Relaxed point defects in LaBiS2O (P21/m)

Each is one defect in a periodic cell, named by the atoms that it adds and removes. Nearby atoms may have rearranged, and its site needn't be the most stable one. Unless it was free, the lattice is the bulk crystal's, which may come from another functional.

S in place of one La atom (Bi16La15O16S33, charge -1), loosely relaxed in r2SCAN+rVV10:
80
Lattice="8.1099 -8.0632 0.0502 8.1099 8.0632 0.0502 0.0571 0 13.9889" pbc="T T T"
O 5.082 -1.046 0.03
O 0.898 -0.869 0.027
O 7.229 -7.163 0.073
O 7.057 -3.007 0.05
O 11.178 -2.993 0.106
O 9.115 -1.016 0.083
O 7.089 1.004 0.075
O 11.156 1.003 0.128
O 9.115 3.034 0.113
O 13.212 2.97 0.097
O 5.096 3.053 0.061
O 11.094 5.078 0.09
S 8.814 -7.35 0.467
La 9.107 -3.085 1.329
La 5.059 -3.024 1.303
La 13.175 -3.018 1.34
La 5.001 1 1.298
La 9.097 0.988 1.344
La 13.175 0.989 1.379
La 9.097 5.051 1.356
S 7.019 -5.03 2.698
S 11.177 -5.004 2.725
S 3.04 -1.061 2.681
S 7.071 -1.018 2.725
S 11.145 -0.986 2.743
S 7.094 3.037 2.721
S 11.118 3.009 2.743
S 15.121 -1.066 2.781
Bi 2.974 -0.999 5.143
Bi 7.056 -5.051 5.158
Bi 11.082 -5.047 5.188
Bi 7.027 -1.022 5.219
Bi 11.099 -1.007 5.241
Bi 15.158 -0.998 5.235
Bi 7.027 3.041 5.222
Bi 11.096 3.032 5.247
S 9.232 -3.021 5.484
S 1.119 0.992 5.485
S 5.18 0.998 5.47
S 9.257 1.002 5.531
S 9.233 5.011 5.529
S 5.191 -3.025 5.566
S 13.282 0.995 5.56
S 5.182 5.013 5.577
S 7.039 -5.036 8.614
S 11.091 -5.045 8.645
S 2.991 -1.015 8.601
S 7.036 -1.015 8.576
S 11.09 -0.989 8.607
S 7.032 3.036 8.583
S 11.08 3.026 8.622
S 15.123 -1.015 8.711
Bi 5.203 -3.03 8.85
Bi 9.248 -3.024 8.846
Bi 1.135 0.993 8.84
Bi 5.201 1.004 8.829
Bi 5.172 5.019 8.83
Bi 9.245 1.005 8.897
Bi 13.313 1.007 8.914
Bi 9.253 5.044 8.885
S 9.191 -2.985 11.338
S 1.064 0.975 11.343
S 5.177 1.009 11.32
S 5.084 4.986 11.349
S 5.134 -3.032 11.363
S 9.212 1.022 11.403
S 13.233 1.016 11.424
S 9.197 5.026 11.396
La 7.038 6.94 12.594
La 3.183 -0.973 12.73
La 7.194 -4.961 12.755
La 7.162 -1.002 12.813
La 11.186 -1.017 12.848
La 3.064 2.989 12.82
La 7.15 3 12.822
La 11.208 3.021 12.876
O 9.133 -4.821 13.889
O 3.312 0.963 13.857
O 13.274 -0.972 14.019
O 7.189 5.084 13.988

S in place of one Bi atom (Bi15La16O16S33, charge +1), loosely relaxed in r2SCAN+rVV10:
80
Lattice="8.1099 -8.0632 0.0502 8.1099 8.0632 0.0502 0.0571 0 13.9889" pbc="T T T"
O 3.048 -3.023 0.023
O 7.095 -3.029 0.044
O 5.073 -1.012 0.038
O 7.1 1.009 0.049
O 5.074 3.03 0.039
O 7.096 5.047 0.045
O 11.157 -3.022 0.074
O 11.158 1.01 0.068
La 9.114 -7.054 1.273
La 5.068 -3.03 1.298
La 9.117 -3.029 1.294
La 13.179 -3.015 1.349
La 5.068 1.009 1.281
La 9.124 1.009 1.312
La 13.181 1.009 1.318
La 9.118 5.047 1.295
S 7.086 -5.042 2.692
S 11.132 -5.044 2.722
S 3.024 -1.001 2.674
S 7.083 -1.007 2.695
S 11.136 -1.009 2.724
S 15.195 -1.002 2.738
S 7.084 3.027 2.696
S 11.136 3.029 2.725
Bi 11.052 -5.062 5.21
Bi 7.026 -5.042 5.195
Bi 2.945 -0.977 5.163
Bi 7.03 -1.006 5.189
Bi 11.081 -1.003 5.221
Bi 15.134 -0.997 5.24
Bi 7.029 3.034 5.191
Bi 11.081 3.03 5.222
S 5.196 -3.04 5.449
S 1.124 0.994 5.443
S 5.192 5.033 5.447
S 9.243 -3.043 5.51
S 5.196 0.999 5.496
S 9.248 0.998 5.5
S 13.292 0.997 5.521
S 9.244 5.041 5.508
S 6.96 -4.931 8.58
S 7.08 -1.071 8.581
S 15.041 -1.113 8.614
S 11.078 -1 8.619
S 11.068 3.044 8.616
S 7.087 3.119 8.584
S 2.804 -0.632 8.671
S 2.75 2.644 8.653
Bi 5.16 -3.072 8.841
Bi 5.153 5.07 8.847
Bi 9.144 -3.035 8.886
Bi 5.341 1.014 8.87
Bi 9.292 1.007 8.873
Bi 13.304 0.997 8.896
Bi 9.162 5.044 8.888
S 1.528 0.996 9.133
S 1.194 1.006 11.12
S 5.135 -3.02 11.341
S 5.167 1.015 11.347
S 5.137 5.038 11.346
S 9.184 -3.036 11.365
S 9.195 1.008 11.371
S 13.26 1.004 11.384
S 9.184 5.055 11.367
La 7.131 -5.012 12.777
La 3.138 -1.029 12.776
La 7.165 -1.005 12.801
La 11.214 -1.001 12.817
La 3.138 3.047 12.777
La 7.168 3.023 12.802
La 11.213 3.02 12.816
La 7.133 7.031 12.781
O 1.073 -0.994 13.935
O 7.168 -7.053 13.965
O 9.182 -5.05 13.983
O 5.128 -5.037 14.013
O 9.181 -1.011 14.04
O 3.102 1.01 13.976
O 9.183 3.029 14.042
O 13.238 -1.009 14.065

La in place of one O atom (Bi16La17O15S32, charge +3), relaxed in r2SCAN+rVV10:
80
Lattice="8.1099 -8.0632 0.0502 8.1099 8.0632 0.0502 0.0571 0 13.9889" pbc="T T T"
O 7.08 1.008 0.052
La 9.039 -7.06 0.644
La 5.02 -3.011 1.185
La 9.113 -3.015 1.184
La 13.129 -3.041 1.23
La 13.17 1.006 1.249
La 9.115 5.024 1.19
La 9.144 1.006 1.285
La 5.211 1.004 1.388
S 7.093 -1.056 2.624
S 7.089 3.073 2.632
S 11.143 3.069 2.647
S 7.221 -5.188 2.688
S 11.14 -1.059 2.655
S 2.995 -0.906 2.725
S 15.326 -0.866 2.759
S 3 2.929 2.767
La 1.098 1.008 3.658
Bi 7.077 -1.035 5.149
Bi 10.995 -1.036 5.161
Bi 7.083 3.057 5.156
Bi 11.026 3.069 5.157
Bi 6.925 -5.274 5.321
S 5.187 -3.022 5.395
Bi 3.229 -1.173 5.398
Bi 15.034 -0.76 5.394
S 5.282 0.98 5.415
S 9.225 0.987 5.394
S 5.298 5.083 5.436
Bi 11.328 -4.807 5.462
S 9.186 -3.143 5.498
S 13.049 0.945 5.513
S 9.251 5.074 5.492
S 1.828 1.107 6.186
S 7.07 -5.082 8.507
S 7.032 -1.012 8.49
S 11.094 -0.994 8.541
S 7.037 3.041 8.499
S 11.1 3.009 8.53
S 15.196 -0.953 8.598
Bi 5.228 -3.065 8.701
S 3.029 -1.057 8.694
Bi 5.241 5.065 8.724
S 11.145 -4.958 8.837
Bi 9.237 -2.98 8.775
Bi 5.207 0.996 8.779
Bi 9.246 0.995 8.794
Bi 13.279 1 8.839
Bi 9.243 4.971 8.768
Bi 1.232 1.011 8.953
S 5.167 -3.075 11.226
S 5.176 5.087 11.248
S 9.121 -2.931 11.288
S 5.1 1.002 11.301
S 9.153 1.005 11.303
S 13.264 1.007 11.333
S 9.136 4.944 11.282
S 1.249 0.999 11.508
La 11.255 -4.783 12.439
La 3.15 -1.271 12.399
La 7.077 -4.947 12.602
La 7.08 6.958 12.601
La 7.131 -0.961 12.729
La 11.191 -0.954 12.715
La 7.132 2.973 12.729
La 11.191 2.967 12.715
O 9.265 -4.996 13.8
O 1.15 -1.062 13.751
O 5.134 -5.03 13.935
O 7.103 -2.996 13.946
O 11.217 -3.001 13.918
O 4.922 -0.86 13.942
O 15.213 1.004 13.87
O 4.911 2.865 13.946
O 7.104 5.005 13.949
O 11.219 5.012 13.92
O 9.161 -0.997 13.97
O 13.244 -1.021 13.988
O 11.212 1.005 14.008
O 9.161 3.01 13.97

La in place of one O atom (Bi16La17O15S32, charge +5), loosely relaxed in r2SCAN+rVV10:
80
Lattice="8.1099 -8.0632 0.0502 8.1099 8.0632 0.0502 0.0571 0 13.9889" pbc="T T T"
O 5.115 -5.075 0.048
La 2.363 1.013 0.033
O 13.224 -0.975 0.099
O 7.115 1.008 0.094
O 11.165 1.007 0.073
O 7.299 -7.057 0.467
La 13.114 -3.069 1.223
La 5.009 -2.981 1.176
La 9.184 -3 1.194
La 9.185 5.014 1.197
La 9.171 1.007 1.329
La 13.083 1.007 1.402
La 5.354 1.005 1.519
La 8.472 -7.064 2.434
S 2.894 -0.871 2.598
S 11.002 -5.171 2.655
S 7.118 -1.079 2.668
S 11.119 -1.088 2.704
S 7.115 3.095 2.662
S 11.123 3.104 2.702
S 6.89 -4.824 2.841
S 14.991 -1.227 2.892
Bi 10.998 -5.045 5.206
Bi 2.896 -0.991 5.15
Bi 7.008 -0.983 5.187
Bi 11.025 -1.012 5.215
Bi 7.009 3.014 5.181
Bi 11.023 3.045 5.215
S 5.153 1.002 5.324
Bi 6.88 -4.937 5.405
S 9.203 1.001 5.429
S 9.1 -7.074 5.52
S 9.194 -3.065 5.513
S 5.092 -2.949 5.544
Bi 14.982 -1.101 5.455
S 5.08 4.94 5.544
S 9.198 5.068 5.491
S 13.228 0.998 5.572
S 7.065 -5.052 8.542
S 7.037 -1.012 8.524
S 7.041 3.041 8.524
S 3.006 -1.015 8.633
S 11.108 -0.991 8.611
S 15.181 -0.973 8.595
S 11.105 3.019 8.595
S 11.12 -5.006 8.713
Bi 5.252 -3.07 8.749
Bi 9.246 -2.968 8.813
Bi 1.225 1.001 8.836
Bi 5.212 0.999 8.788
Bi 9.266 0.999 8.827
Bi 9.246 4.972 8.812
Bi 5.256 5.069 8.753
Bi 13.333 1.002 8.935
S 5.337 -3.192 11.291
S 9.129 -2.936 11.336
S 5.082 1.006 11.319
S 9.159 1.005 11.344
S 9.134 4.948 11.334
S 5.34 5.205 11.295
S 1.202 1 11.383
S 13.403 1.005 11.454
La 11.386 -4.591 12.212
La 3.279 -1.458 12.173
La 11.249 -0.901 12.724
La 11.249 2.915 12.725
La 7.179 -0.965 12.764
La 7.181 2.978 12.763
La 7.216 -5.093 12.903
La 7.219 7.105 12.908
O 11.256 -2.972 13.838
O 11.256 4.985 13.844
O 1.336 -0.894 13.907
O 4.812 -0.75 13.924
O 4.802 2.755 13.923
O 9.444 -5.151 13.951
O 7.153 -3.007 14.013
O 9.193 -0.993 13.995
O 9.193 3.007 13.994
O 7.153 5.018 14.014

La in place of one O atom (Bi16La17O15S32, charge +4, atomic moments summing to 0.7 μB), loosely relaxed in r2SCAN+rVV10:
80
Lattice="8.1099 -8.0632 0.0502 8.1099 8.0632 0.0502 0.0571 0 13.9889" pbc="T T T"
O 7.076 1.007 0.058
La 9.06 -7.058 0.598
La 5.019 -3.013 1.18
La 9.111 -3.007 1.177
La 13.129 -3.039 1.227
La 13.168 1.006 1.245
La 9.114 5.018 1.18
La 9.146 1.006 1.28
La 5.207 1.003 1.383
S 7.094 -1.049 2.636
S 7.089 3.067 2.644
S 7.198 -5.147 2.684
S 11.151 -1.054 2.661
S 2.953 -0.881 2.749
S 11.149 3.063 2.652
S 15.298 -0.914 2.76
S 2.948 2.895 2.787
La 9.099 -7.063 3.657
Bi 7.097 -0.992 5.148
Bi 11.053 -0.997 5.159
Bi 7.115 3.013 5.153
Bi 11.072 3.034 5.153
Bi 6.969 -5.075 5.34
S 5.221 -3.037 5.377
Bi 3.197 -1.15 5.391
Bi 15.055 -0.979 5.417
S 5.266 0.996 5.418
S 9.238 1.001 5.398
S 5.28 5.081 5.424
Bi 11.282 -4.865 5.46
S 9.25 -3.085 5.503
S 13.227 0.969 5.504
S 9.286 5.054 5.498
S 1.658 1.085 6.147
S 7.065 -5.054 8.495
S 7.037 -1.014 8.49
S 11.104 -0.987 8.539
S 7.041 3.042 8.498
S 11.106 3.008 8.53
S 15.182 -0.98 8.585
Bi 5.218 -3.054 8.722
S 3.017 -1.036 8.665
Bi 5.226 5.052 8.747
S 11.13 -4.984 8.778
Bi 9.236 -2.968 8.789
Bi 5.213 0.997 8.8
Bi 9.251 0.998 8.812
Bi 13.274 1.002 8.826
Bi 9.243 4.966 8.784
Bi 1.222 1.007 8.983
S 5.169 -3.071 11.235
S 9.127 -2.932 11.293
S 5.095 1.004 11.315
S 9.152 1.004 11.314
S 13.277 1.007 11.324
S 9.135 4.944 11.29
S 5.175 5.083 11.257
S 1.255 1 11.517
La 11.259 -4.777 12.442
La 3.154 -1.277 12.398
La 7.071 -4.944 12.601
La 7.076 6.957 12.601
La 7.13 -0.959 12.728
La 11.192 -0.951 12.713
La 7.131 2.97 12.731
La 11.192 2.963 12.711
O 1.154 -1.067 13.743
O 9.266 -4.987 13.791
O 5.134 -5.029 13.935
O 7.101 -2.991 13.947
O 11.217 -2.998 13.922
O 15.219 1.005 13.877
O 7.101 5.001 13.95
O 11.218 5.009 13.922
O 9.161 -0.994 13.971
O 13.246 -1.022 13.988
O 4.914 -0.859 13.954
O 11.214 1.006 14.008
O 4.906 2.865 13.958
O 9.161 3.006 13.971

La in place of one S atom (Bi16La17O16S31, charge +1), loosely relaxed in r2SCAN+rVV10:
80
Lattice="8.1099 -8.0632 0.0502 8.1099 8.0632 0.0502 0.0571 0 13.9889" pbc="T T T"
O 5.076 -5.029 0.043
O 3.05 -3.015 0.033
O 5.05 -1.014 0.044
O 5.051 3.029 0.043
O 7.082 -3.03 0.059
O 11.16 -3.032 0.084
O 9.121 -1.01 0.089
O 13.187 -1.018 0.093
O 7.085 1.008 0.081
O 11.159 1.008 0.104
O 9.121 3.024 0.087
O 7.083 5.047 0.058
La 9.124 -7.055 0.863
La 5.058 -3.023 1.294
La 9.116 -3.048 1.289
La 13.169 -3.024 1.343
La 5.033 1.008 1.272
La 9.117 1.008 1.349
La 13.193 1.008 1.319
La 9.115 5.061 1.289
S 7.056 -1.014 2.716
S 11.165 -1.016 2.748
S 7.054 3.035 2.716
S 11.16 3.036 2.745
S 2.855 -0.876 2.828
S 10.966 -5.172 2.883
S 7.198 -5.114 2.859
S 7.193 7.126 2.864
La 9.006 -7.062 3.924
Bi 7.017 -0.952 5.217
Bi 7.008 2.993 5.217
Bi 11.173 2.97 5.248
Bi 11.191 -0.941 5.251
Bi 11.021 -4.96 5.517
Bi 7.122 -4.873 5.526
S 5.05 -2.885 5.51
Bi 2.924 -1.083 5.471
S 5.206 1.005 5.505
S 9.293 0.99 5.508
S 5.041 4.868 5.524
Bi 7.112 6.907 5.523
S 9.342 -2.919 5.612
S 13.498 0.999 5.645
S 9.344 4.921 5.607
S 7.056 -5.005 8.638
S 2.994 -1.008 8.616
S 7.057 -1.008 8.581
S 11.128 -0.98 8.627
S 7.056 3.039 8.583
S 11.124 3.015 8.625
S 11.104 -5.022 8.667
S 15.163 -1.019 8.687
Bi 5.187 -3.018 8.842
Bi 1.14 0.998 8.783
Bi 5.226 1.002 8.847
Bi 5.187 5.02 8.844
Bi 9.244 -2.977 8.899
Bi 9.259 1.001 8.894
Bi 13.266 1.003 8.898
Bi 9.241 4.981 8.895
S 5.136 -3.018 11.343
S 1.066 1.007 11.256
S 5.17 1.007 11.341
S 5.137 5.033 11.346
S 9.192 -2.982 11.388
S 9.192 1.006 11.393
S 13.218 1.008 11.398
S 9.192 4.996 11.385
La 7.098 -4.984 12.695
La 3.158 -1.066 12.666
La 3.158 3.082 12.665
La 7.099 7 12.693
La 7.163 -0.996 12.819
La 11.205 -0.996 12.84
La 7.163 3.012 12.817
La 11.204 3.012 12.839
O 3.134 1.008 13.849
O 9.179 -4.998 13.881
O 15.224 1.008 13.938
O 9.179 7.013 13.881

La in place of one S atom (Bi16La17O16S31, charge +3), loosely relaxed in r2SCAN+rVV10:
80
Lattice="8.1099 -8.0632 0.0502 8.1099 8.0632 0.0502 0.0571 0 13.9889" pbc="T T T"
O 7.106 -3.014 0.092
O 5.145 -1.015 0.133
O 9.11 -1.007 0.107
O 3.059 1.022 0.055
O 11.148 1.019 0.132
O 5.109 3.03 0.085
O 9.118 3.046 0.065
O 13.172 3.023 0.135
O 7.103 5.017 0.127
O 9.116 7.05 0.076
O 11.168 -2.996 0.173
O 13.157 -1.021 0.189
O 11.17 4.972 0.189
La 9.125 -7.051 1.337
La 9.121 1.013 1.347
La 5.102 -3.052 1.401
La 9.122 -3.016 1.361
La 5.105 1.018 1.356
La 13.168 1.011 1.392
La 9.124 5.019 1.395
La 13.18 -3.016 1.46
S 7.106 -5.055 2.598
S 3.082 -1.047 2.592
S 11.188 -4.997 2.662
S 15.189 -1.011 2.743
S 7.114 -0.992 2.762
S 11.142 -0.976 2.793
S 7.111 3.019 2.758
S 11.149 3.008 2.805
S 1.242 0.984 4.849
Bi 11.152 -4.958 5.128
Bi 6.947 -4.853 5.071
Bi 3.035 -1.011 5.077
Bi 7.092 -0.974 5.244
Bi 15.133 -1.001 5.22
Bi 7.08 3.051 5.246
Bi 11.098 -0.962 5.281
Bi 11.117 3.006 5.288
S 9.241 -2.97 5.483
S 5.148 -2.934 5.485
S 5.155 1.029 5.467
S 9.224 5.036 5.514
S 5.204 5.055 5.49
S 9.243 1.032 5.6
S 13.353 1.076 5.597
Bi 8.572 -6.346 7.435
S 3.139 -1.242 8.23
S 10.764 -5.297 8.477
S 15.203 -1.028 8.64
Bi 5.174 0.96 8.565
Bi 9.264 4.933 8.634
S 11.101 -1.051 8.673
S 7.034 2.969 8.704
S 7.02 -0.986 8.76
S 11.153 2.987 8.774
Bi 9.251 -3.016 8.945
Bi 9.246 0.969 8.947
Bi 5.253 5.086 8.917
Bi 5.226 -3.103 8.984
Bi 13.308 0.98 9.075
S 7.173 -5.263 9.574
La 1.624 0.3 9.956
S 4.275 0.919 11.019
S 9.279 5.684 11.137
S 9.276 -3.073 11.431
S 5.074 -2.967 11.446
S 9.154 1.035 11.437
S 5.165 5.016 11.403
S 13.21 0.886 11.545
La 7.19 -1.026 12.842
La 7.104 -4.992 12.86
La 11.205 -1.011 12.88
La 7.17 3.041 12.857
La 11.227 3.003 12.875
La 11.275 -4.965 12.957
La 3.194 -1.09 13.026
La 15.186 -1.07 12.989
O 7.176 -7.057 14.005
O 9.185 -5.055 14.01
O 7.145 1.021 14.029

La in place of one S atom (Bi16La17O16S31, charge +5), loosely relaxed in r2SCAN+rVV10:
80
Lattice="8.1099 -8.0632 0.0502 8.1099 8.0632 0.0502 0.0571 0 13.9889" pbc="T T T"
O 1.041 -1.032 0.023
O 3.08 0.999 0.02
O 5.09 -5.061 0.131
O 7.133 -3.037 0.143
O 9.146 -1.03 0.101
O 7.112 0.998 0.055
O 11.18 0.997 0.128
O 5.137 3.02 0.119
O 9.144 3.027 0.064
O 7.122 4.999 0.125
O 11.194 -2.995 0.19
O 5.186 -1.047 0.178
O 13.17 -1.029 0.187
O 11.207 4.938 0.228
La 1.033 0.997 1.266
La 9.152 -3.019 1.394
La 5.14 1.004 1.369
La 9.148 0.993 1.352
La 13.182 0.987 1.418
La 5.097 5.041 1.424
La 9.134 4.988 1.398
La 5.135 -3.08 1.452
S 3.068 -1.02 2.59
S 3.079 3.019 2.641
S 7.12 -5.059 2.685
S 7.113 7.041 2.669
S 7.135 -1.009 2.784
S 11.155 -1.003 2.818
S 7.131 3 2.762
S 11.158 2.997 2.825
S 1.221 1.019 4.929
Bi 3.126 -1.104 5.049
Bi 6.959 -4.935 5.131
Bi 11.219 -4.915 5.151
Bi 15.073 -1.075 5.174
Bi 7.133 3.006 5.238
Bi 7.153 -0.996 5.261
Bi 11.098 -0.983 5.301
Bi 11.114 2.968 5.304
S 5.173 -3.006 5.534
S 9.256 -3.04 5.535
S 5.207 0.991 5.485
S 5.187 5.016 5.496
S 9.251 5.04 5.514
S 9.221 1 5.618
S 13.327 1.022 5.574
Bi 8.741 -6.915 7.457
S 2.609 -0.74 8.098
S 10.621 -5.336 8.462
Bi 5.206 1.04 8.494
S 15.008 -0.988 8.623
Bi 9.157 5.106 8.605
S 6.94 -4.968 8.747
S 11.039 -0.989 8.71
S 6.969 -0.931 8.703
S 6.974 3.049 8.683
S 11.006 3.144 8.757
Bi 9.14 -3.031 8.894
Bi 5.111 -3.02 8.962
Bi 13.235 -2.971 8.977
Bi 9.199 1.023 8.961
Bi 13.134 1.005 8.974
La 1.81 0.556 10.41
S 4.42 0.917 11.051
S 9.343 5.903 11.092
S 9.255 -3.259 11.378
S 5.156 -3.037 11.439
S 9.171 1.023 11.448
S 5.183 5.022 11.403
S 13.361 0.972 11.451
La 7.116 -4.991 12.909
La 7.222 -1.053 12.864
La 11.239 -1.015 12.874
La 7.191 3.01 12.868
La 11.268 2.976 12.892
La 7.094 6.976 12.945
La 3.212 3.118 12.953
La 3.261 -1.156 13.076
O 7.195 -7.071 14.023
O 9.212 -5.062 14.039

La in place of one S atom (Bi16La17O16S31, charge -1), loosely relaxed in r2SCAN+rVV10:
80
Lattice="8.1099 -8.0632 0.0502 8.1099 8.0632 0.0502 0.0571 0 13.9889" pbc="T T T"
O 5.084 -1.006 0.041
O 3.078 1.012 0.047
O 5.083 3.031 0.043
O 11.166 -3.012 0.071
O 7.118 1.013 0.065
La 9.128 -7.052 1.256
La 5.069 -3.014 1.286
La 9.131 -3.015 1.299
La 13.182 -3.022 1.336
La 5.076 1.013 1.305
La 9.139 1.013 1.304
La 13.183 1.01 1.278
La 9.135 5.041 1.285
S 7.096 -5.032 2.591
S 2.965 -0.98 2.635
S 7.111 7.054 2.583
S 11.063 -5.066 2.687
S 7.096 -0.99 2.702
S 11.183 -0.973 2.724
S 7.099 3.034 2.706
S 11.184 3.003 2.713
Bi 7.076 6.673 5.037
Bi 7.018 -4.755 5.057
Bi 2.814 -0.965 5.149
Bi 10.858 -5.066 5.195
Bi 11.144 -0.983 5.23
Bi 6.957 -0.914 5.206
Bi 6.914 3.014 5.209
Bi 11.182 3.003 5.219
S 4.951 -2.782 5.339
S 4.859 4.739 5.325
S 9.281 -2.906 5.444
S 5.122 1.03 5.443
S 9.27 1.005 5.48
S 9.375 4.922 5.492
S 13.673 0.952 5.643
La 8.291 -7.114 6.876
S 11.142 -4.614 8.345
S 3.048 -1.407 8.343
S 7.013 -1.035 8.535
S 6.93 3.086 8.542
S 7.133 -5.16 8.611
S 11.018 -0.93 8.586
S 11.155 2.908 8.593
S 7.236 7.065 8.617
Bi 5.157 -3.082 8.759
Bi 13.261 -2.969 8.814
Bi 9.143 -2.946 8.845
Bi 9.184 1.002 8.844
Bi 5.195 0.999 8.931
Bi 13.246 1.013 8.942
Bi 9.167 4.966 8.854
Bi 2.171 1.046 9.315
S 5.136 -3.017 11.28
S 5.124 5.035 11.283
S 9.209 -3.028 11.355
S 5.241 1.001 11.434
S 9.194 1.011 11.352
S 13.25 1.009 11.425
S 9.213 5.048 11.358
S 1.089 1.026 11.522
La 7.163 -5.008 12.767
La 3.132 -1.005 12.784
La 7.177 -1.001 12.793
La 11.217 -1.013 12.793
La 3.127 3.031 12.791
La 7.175 3.022 12.791
La 11.223 3.033 12.789
La 7.162 7.034 12.761
O 7.154 -7.053 13.985
O 5.129 -5.024 13.986
O 9.185 -5.007 14.023
O 3.117 -3.027 13.999
O 7.158 -3.01 14.025
O 9.198 -1 14.038
O 13.24 -1.018 14.035
O 11.22 1.011 14.03
O 9.199 3.023 14.032
O 7.158 5.034 14.012
O 9.188 7.035 14.011

La in place of one S atom (Bi16La17O16S31, charge +2, atomic moments summing to 0.7 μB), loosely relaxed in r2SCAN+rVV10:
80
Lattice="8.1099 -8.0632 0.0502 8.1099 8.0632 0.0502 0.0571 0 13.9889" pbc="T T T"
O 5.078 -5.029 0.049
O 3.054 -3.013 0.034
O 5.06 -1.018 0.041
O 5.06 3.033 0.042
O 7.088 -3.034 0.066
O 11.164 -3.035 0.087
O 9.124 -1.015 0.086
O 13.188 -1.018 0.1
O 7.094 1.008 0.075
O 11.16 1.008 0.106
O 9.124 3.03 0.084
O 7.088 5.049 0.064
La 9.12 -7.054 0.852
La 5.062 -3.022 1.286
La 9.122 -3.044 1.286
La 13.174 -3.025 1.337
La 5.048 1.008 1.258
La 9.12 1.008 1.34
La 13.193 1.008 1.316
La 9.121 5.058 1.285
S 7.073 -1.021 2.723
S 7.071 3.042 2.724
S 11.153 -1.027 2.754
S 2.923 -0.886 2.845
S 11.152 3.045 2.751
S 7.226 -5.175 2.881
S 11.028 -5.169 2.901
S 15.326 -0.886 2.933
La 1.023 0.989 3.875
Bi 7.082 -0.973 5.211
Bi 11.088 -0.996 5.246
Bi 7.08 3.018 5.212
Bi 11.082 3.029 5.243
Bi 6.986 -5.003 5.525
Bi 11.193 -4.952 5.535
S 5.125 -3.014 5.502
Bi 3.112 -1.085 5.492
S 5.233 1.005 5.532
S 9.205 0.997 5.501
S 5.131 5.02 5.517
S 9.249 -3.047 5.594
Bi 15.06 -1.033 5.574
S 13.238 0.987 5.634
S 9.26 5.041 5.585
S 7.032 -5.022 8.614
S 11.111 -5.024 8.642
S 3.003 -1.005 8.59
S 7.056 -1.016 8.575
S 11.107 -0.987 8.613
S 7.056 3.05 8.574
S 11.106 3.02 8.61
S 15.139 -1.006 8.66
Bi 1.141 1.003 8.789
Bi 5.18 -3.019 8.858
Bi 9.229 -2.977 8.896
Bi 5.234 1.004 8.86
Bi 9.242 1.003 8.908
Bi 13.226 1.004 8.929
Bi 5.179 5.025 8.862
Bi 9.23 4.984 8.89
S 5.14 -3.023 11.349
S 1.071 1.008 11.25
S 5.175 1.008 11.348
S 9.194 -2.991 11.382
S 9.197 1.007 11.4
S 13.215 1.007 11.414
S 5.14 5.038 11.353
S 9.194 5.007 11.378
La 7.102 -4.983 12.696
La 3.161 -1.062 12.666
La 3.162 3.079 12.666
La 7.103 6.999 12.696
La 7.171 -1 12.811
La 11.206 -0.998 12.838
La 7.17 3.016 12.809
La 11.206 3.014 12.837
O 9.182 -4.998 13.886
O 3.141 1.008 13.854
O 15.225 1.008 13.933
O 9.182 7.014 13.887

La in place of one S atom (Bi16La17O16S31, charge +4, atomic moments summing to 0.7 μB), loosely relaxed in r2SCAN+rVV10:
80
Lattice="8.1099 -8.0632 0.0502 8.1099 8.0632 0.0502 0.0571 0 13.9889" pbc="T T T"
O 1.019 -1.013 0.02
O 5.081 -5.041 0.097
O 7.12 -3.023 0.109
O 5.162 -1.021 0.145
O 9.127 -1.011 0.103
O 3.075 1.02 0.06
O 11.163 1.016 0.127
O 5.121 3.03 0.089
O 9.131 3.045 0.066
O 7.113 5.018 0.126
O 11.181 -2.992 0.171
O 13.167 -1.02 0.184
O 11.185 4.967 0.201
La 1.029 1.008 1.278
La 9.134 1.009 1.344
La 5.114 -3.055 1.414
La 9.143 -3.009 1.369
La 5.124 1.018 1.362
La 13.172 1.006 1.394
La 5.082 5.045 1.411
La 9.132 5.011 1.398
S 7.111 -5.048 2.641
S 3.082 -1.037 2.58
S 3.085 3.057 2.621
S 15.204 -1.011 2.739
S 7.129 -1.005 2.777
S 11.152 -0.987 2.803
S 7.124 3.013 2.762
S 11.163 3.003 2.811
S 1.283 0.972 4.886
Bi 3.078 -1.05 5.05
Bi 6.946 -4.887 5.089
Bi 11.199 -4.949 5.129
Bi 15.128 -1.041 5.201
Bi 7.108 3.03 5.244
Bi 7.132 -0.986 5.254
Bi 11.107 -0.989 5.286
Bi 11.117 2.98 5.29
S 5.181 -2.997 5.527
S 9.263 -3.024 5.528
S 5.189 0.992 5.471
S 5.218 5.036 5.504
S 9.241 5.03 5.507
S 9.24 1 5.606
S 13.358 1.052 5.611
Bi 8.528 -6.479 7.394
S 2.995 -1.114 8.184
S 10.64 -5.337 8.449
Bi 5.155 0.989 8.537
Bi 9.228 4.955 8.616
S 11.081 -1.013 8.692
S 15.187 -0.967 8.685
S 6.997 3.002 8.707
S 6.978 -0.944 8.76
S 11.105 3.03 8.762
Bi 5.241 5.116 8.924
Bi 5.149 -3.044 8.968
Bi 9.193 -3.004 8.951
Bi 9.208 0.991 8.952
Bi 13.203 0.989 9.039
S 7.055 -5.096 9.274
La 1.652 0.267 10.099
S 4.245 0.928 11.004
S 9.292 5.682 11.134
S 9.274 -3.107 11.428
S 5.093 -2.973 11.443
S 9.163 1.037 11.441
S 5.17 5.017 11.401
S 13.275 0.934 11.512
La 7.204 -1.03 12.85
La 7.114 -4.985 12.868
La 11.221 -1.006 12.874
La 7.184 3.037 12.86
La 11.242 3.005 12.878
La 3.174 3.095 12.92
La 7.088 6.995 12.942
La 3.216 -1.097 13.038
O 7.182 -7.053 14.016
O 9.191 -5.054 14.028
O 7.157 1.017 14.031
